Relaxed structures: Fddd TiSi2(111) on P21/c HfO2(11-1)

4 cells of TiSi2(111) on 2 of HfO2(11-1), with [2-1-1] along [011]; the film is strained by +2.0% and −5.0% in the plane and +0.5% along its normal. The learned potential PET-MAD placed the film on the substrate, for up to three pairs of terminations. DFT then relaxed up to 6 Å on each side of the interface, with the rest of the substrate held and the rest of the film rigid, and the same atoms of each slab alone.

The strained slab of Fddd TiSi2(111) alone (64 Si and 32 Ti atoms), relaxed in r2SCAN+rVV10:
96
Lattice="-3.4846 6.506 0 -9.9177 -6.506 0 0 0 28" pbc="T T F"
Si -7.564 -3.085 6.952
Si -11.785 -1.459 6.952
Si -2.605 0.167 6.952
Si -6.826 1.794 6.952
Si -10.638 -5.03 7.601
Si -5.679 -1.777 7.6
Si -9.901 -0.15 7.601
Si -4.942 3.103 7.6
Ti -9.787 -2.713 7.967
Ti -4.828 0.54 7.967
Ti -9.05 2.166 7.967
Ti -4.091 5.419 7.967
Ti -8.38 -5.33 8.75
Ti -3.421 -2.077 8.75
Ti -7.643 -0.451 8.75
Ti -2.684 2.802 8.75
Si -7.451 -2.98 9.324
Si -11.673 -1.353 9.324
Si -2.492 0.273 9.323
Si -6.714 1.899 9.323
Si -10.264 -3.98 10.126
Si -5.305 -0.727 10.126
Si -9.527 0.899 10.126
Si -4.568 4.152 10.126
Si -5.145 -3.191 10.371
Si -9.367 -1.564 10.371
Si -0.186 0.062 10.371
Si -4.408 1.689 10.371
Si -7.992 -4.237 11.351
Si -3.033 -0.983 11.351
Si -7.255 0.643 11.351
Si -2.296 3.896 11.351
Ti -7.001 -1.874 11.669
Ti -11.223 -0.248 11.669
Ti -2.042 1.379 11.669
Ti -6.264 3.005 11.669
Ti -9.835 -2.802 12.595
Ti -4.877 0.451 12.595
Ti -9.098 2.078 12.595
Ti -4.139 5.331 12.595
Si -9.58 -5.33 12.938
Si -4.621 -2.077 12.938
Si -8.843 -0.45 12.938
Si -3.884 2.803 12.938
Si -7.468 -3.076 13.885
Si -11.69 -1.45 13.885
Si -2.51 0.177 13.885
Si -6.731 1.803 13.885
Si -6.595 -0.693 14.12
Si -10.816 0.934 14.12
Si -1.636 2.56 14.12
Si -5.857 4.187 14.12
Si -5.221 -3.317 15.065
Si -9.443 -1.691 15.065
Si -0.262 -0.064 15.065
Si -4.484 1.562 15.065
Ti -9.188 -4.217 15.41
Ti -4.229 -0.964 15.41
Ti -8.45 0.662 15.41
Ti -3.492 3.915 15.41
Ti -7.064 -1.91 16.302
Ti -11.286 -0.283 16.302
Ti -2.106 1.343 16.302
Ti -6.327 2.97 16.302
Si -6.794 -4.416 16.634
Si -11.015 -2.789 16.634
Si -1.835 -1.163 16.634
Si -6.056 0.464 16.634
Si -9.67 -5.477 17.621
Si -4.712 -2.224 17.621
Si -8.933 -0.598 17.621
Si -3.974 2.655 17.621
Si -8.774 -3.083 17.84
Si -3.816 0.17 17.84
Si -8.037 1.796 17.84
Si -3.078 5.049 17.84
Si -6.651 -0.825 18.633
Si -10.873 0.802 18.633
Si -1.692 2.428 18.633
Si -5.914 4.055 18.633
Ti -6.423 -3.373 19.207
Ti -10.644 -1.746 19.207
Ti -1.464 -0.12 19.207
Ti -5.686 1.507 19.207
Ti -9.253 -4.314 20.007
Ti -4.294 -1.061 20.007
Ti -8.516 0.565 20.007
Ti -3.557 3.818 20.007
Si -8.375 -1.99 20.36
Si -12.597 -0.363 20.36
Si -3.416 1.263 20.36
Si -7.638 2.89 20.36
Si -6.519 -0.639 21.004
Si -10.74 0.987 21.004
Si -1.56 2.614 21.004
Si -5.782 4.24 21.004
